Relaxed point defects in HfTa2B2 (P42/mnm)

Each is one defect in a periodic cell, named by the atoms that it adds and removes. Nearby atoms may have rearranged, and its site needn't be the most stable one. Unless it was free, the lattice is the bulk crystal's, which may come from another functional.

Cu in place of one Hf atom (B32CuHf15Ta32), relaxed in r2SCAN:
80
Lattice="-6.2811 -6.2811 6.6615 -6.2811 6.2811 6.6615 -25.1243 0 13.3229" pbc="T T T"
Hf -5.156 -1.141 3.339
Ta -4.258 2.021 3.332
Ta -6.22 -3.183 5.044
B -6.943 -0.675 5.004
Ta -9.419 -0.004 4.997
B -5.618 0.658 5.006
Ta -6.283 3.142 5.004
Hf -8.268 -2.017 6.663
Ta -11.44 -1.124 6.663
Ta -7.402 1.121 6.662
Hf -10.557 2.003 6.663
Hf -8.295 4.266 6.662
B -8.748 -3.803 8.343
B -10.071 -2.479 8.338
B -13.234 -0.673 8.313
Ta -9.419 -0.004 8.329
B -11.901 0.66 8.317
B -8.759 2.474 8.332
Ta -12.565 3.141 8.329
B -10.086 3.802 8.332
Ta -14.587 -2.026 9.989
Hf -11.424 -1.131 9.999
Hf -13.692 1.137 9.998
Ta -16.821 2.021 9.993
Ta -10.545 2.016 9.975
Ta -14.583 4.259 9.993
B -11.925 0.636 11.619
B -15.029 2.478 11.644
B -16.352 3.802 11.648
B -15.04 -3.807 11.655
Ta -18.846 -3.14 11.658
B -16.367 -2.479 11.655
B -19.517 -0.664 11.665
B -13.224 -0.663 11.654
Ta -15.7 -0.004 11.665
B -18.184 0.662 11.667
Ta -18.846 3.143 11.667
Ta -19.965 -5.16 13.324
Hf -20.858 -1.988 13.324
Ta -17.721 -1.123 13.324
Ta -19.969 1.138 13.324
Ta -13.674 1.103 13.324
Hf -16.824 2.009 13.324
Cu -22.873 2.249 13.325
Hf -20.861 4.262 13.324
Ta -22.025 0.059 14.943
Ta -25.064 3.098 14.943
B -21.32 -3.791 15
B -22.644 -2.468 15.004
B -25.786 -0.663 14.993
B -19.517 -0.664 14.983
Ta -15.7 -0.004 14.983
B -24.487 0.636 15.029
B -18.184 0.662 14.981
B -21.304 2.47 15.038
Ta -18.846 3.143 14.981
B -22.653 3.819 15.038
Hf -23.986 -1.131 16.649
Hf -26.254 1.137 16.65
Hf -19.983 1.124 16.647
Hf -23.999 5.14 16.648
Hf -26.264 -5.157 16.662
Ta -27.149 -2.026 16.659
Ta -23.107 2.016 16.673
Ta -27.145 4.259 16.655
B -27.585 -3.811 18.271
B -28.935 -2.462 18.271
B -25.796 -0.673 18.335
Ta -28.261 -0.004 18.328
B -24.463 0.66 18.331
B -27.602 2.49 18.31
B -28.925 3.813 18.305
Ta -28.306 -6.222 18.367
Ta -30.267 -1.128 19.985
Hf -29.395 2.018 19.986
Ta -30.301 5.169 19.986
B -32.068 -0.675 21.644
Ta -28.261 -0.004 21.643
B -30.742 0.658 21.642
Ta -31.408 3.142 21.644

Cu in place of one Ta atom (B32CuHf16Ta31), relaxed in r2SCAN:
80
Lattice="-6.2811 -6.2811 6.6615 -6.2811 6.2811 6.6615 -25.1243 0 13.3229" pbc="T T T"
Hf -5.148 -1.13 3.335
Ta -4.268 2.014 3.338
B -6.951 -0.662 5.008
Ta -9.419 0 4.997
B -5.616 0.65 5.016
Ta -6.281 3.141 4.996
Hf -8.244 -2.047 6.7
Ta -11.432 -1.128 6.661
Ta -7.408 1.128 6.655
Hf -8.289 4.27 6.661
Ta -9.409 -6.271 8.324
B -8.821 -3.83 8.341
B -10.072 -2.487 8.338
B -13.219 -0.656 8.317
Ta -9.412 -0.013 8.329
B -11.896 0.661 8.319
B -8.765 2.484 8.337
Ta -12.562 3.141 8.327
B -10.082 3.807 8.334
Hf -13.692 -5.148 9.993
Ta -14.575 -2.014 9.999
Hf -11.433 -1.133 9.993
Hf -13.695 1.13 9.996
Ta -16.83 2.01 9.993
Ta -10.549 2.016 9.998
Ta -14.575 4.265 9.998
B -15.053 -3.805 11.638
B -16.364 -2.47 11.646
Ta -12.562 3.141 11.633
Ta -18.843 -3.141 11.682
B -19.512 -0.665 11.656
B -13.227 -0.65 11.677
Ta -21.986 0 11.659
Ta -15.702 -0.003 11.656
B -18.181 0.648 11.651
B -11.892 0.662 11.669
B -15.038 2.472 11.66
Ta -18.843 3.141 11.658
B -16.351 3.802 11.664
Hf -16.833 -4.273 13.319
Hf -20.854 -2.008 13.319
Ta -17.719 -1.128 13.317
Ta -19.974 1.128 13.322
Ta -13.674 1.12 13.314
Hf -16.839 2.004 13.312
B -21.323 -3.807 14.996
Ta -25.124 -3.141 14.994
B -22.64 -2.484 14.998
B -19.509 -0.661 14.981
B -25.778 -0.65 14.977
Ta -21.994 0.013 14.991
B -24.434 0.601 14.974
B -18.186 0.656 14.978
B -21.334 2.487 14.999
Cu -25.124 3.141 14.988
Ta -18.843 3.141 14.983
B -22.585 3.83 15.003
Hf -26.218 1.177 16.615
Hf -24.031 5.104 16.615
Hf -26.261 -5.145 16.664
Ta -27.137 -2.01 16.654
Hf -23.988 -1.136 16.664
Ta -23.104 2.029 16.663
Ta -27.144 4.253 16.663
B -27.616 -3.802 18.326
B -28.93 -2.472 18.321
B -25.786 -0.648 18.312
Ta -28.265 0.003 18.318
B -24.456 0.665 18.317
B -27.603 2.47 18.307
B -28.915 3.805 18.299
Hf -29.442 -4.234 20.023
Hf -27.129 -2.004 19.974
Ta -30.293 -1.12 19.975
Ta -26.248 1.128 19.979
Hf -29.398 2.011 19.984
Ta -30.279 5.153 19.978
B -32.095 -0.601 21.635
Ta -28.278 -0.01 21.647
B -30.752 0.65 21.639

Cu in place of one B atom (B31CuHf16Ta32), relaxed in r2SCAN:
80
Lattice="-6.2811 -6.2811 6.6615 -6.2811 6.2811 6.6615 -25.1243 0 13.3229" pbc="T T T"
Ta -6.284 -3.14 4.997
B -6.942 -0.662 5.001
Ta -9.415 0.005 4.996
B -5.617 0.663 5.002
Ta -6.283 3.135 4.998
Hf -8.292 -2.002 6.661
Ta -11.438 -1.124 6.667
Ta -7.404 1.118 6.667
Hf -10.562 2 6.666
B -8.768 -3.793 8.33
Ta -12.562 -3.139 8.326
B -10.087 -2.473 8.333
B -13.222 -0.66 8.323
Ta -15.701 0 8.326
Ta -9.42 0.001 8.327
B -11.899 0.663 8.322
B -8.762 2.466 8.334
B -10.096 3.8 8.334
Hf -13.683 -5.142 9.993
Ta -10.549 -4.265 9.99
Ta -14.565 -2.003 9.99
Hf -17.704 -1.121 9.993
Hf -11.431 -1.131 9.989
Hf -13.693 1.131 9.989
Ta -16.827 2.013 9.99
Ta -10.556 2.006 9.987
Ta -14.571 4.268 9.992
Hf -11.436 5.151 9.987
B -15.047 2.482 11.646
B -15.025 -3.804 11.66
Ta -18.838 -3.133 11.658
B -16.366 -2.462 11.66
B -19.505 -0.661 11.663
B -13.228 -0.665 11.666
Ta -21.983 -0.003 11.658
Ta -15.708 -0.001 11.659
B -18.181 0.664 11.664
B -11.903 0.659 11.69
Ta -18.849 3.135 11.658
B -16.362 3.802 11.655
Ta -19.967 -5.157 13.328
Hf -20.845 -2.011 13.322
Hf -14.594 -2.032 13.322
Ta -17.725 -1.123 13.329
Ta -19.963 1.128 13.321
Ta -13.762 1.145 13.268
Hf -16.843 2.013 13.323
Hf -20.839 4.285 13.324
B -21.316 -3.806 14.995
Ta -18.842 -3.138 14.988
B -22.637 -2.487 14.992
B -25.911 -0.787 14.981
B -19.506 -0.659 14.983
Ta -21.939 -0.007 14.997
Ta -15.711 0.002 14.984
Cu -24.441 0.683 14.974
B -18.177 0.667 14.982
B -21.313 2.488 14.997
B -22.636 3.811 14.997
Ta -27.158 -2.033 16.645
Hf -23.978 -1.184 16.702
Hf -26.308 1.146 16.702
Ta -23.043 2.081 16.716
B -27.589 -3.799 18.303
B -28.924 -2.465 18.303
B -25.785 -0.661 18.324
Ta -28.271 -0.006 18.32
B -24.457 0.667 18.312
B -27.603 2.482 18.317
B -28.923 3.796 18.307
Hf -29.344 -4.22 19.936
Ta -30.26 5.081 19.93
Ta -30.277 -1.12 19.982
Hf -29.392 2 19.985
B -32.064 -0.663 21.644
B -30.739 0.666 21.644
Ta -31.403 3.133 21.645
Ta -31.413 -3.096 21.658
Ta -33.418 -2.009 23.315
Hf -32.536 1.126 23.31
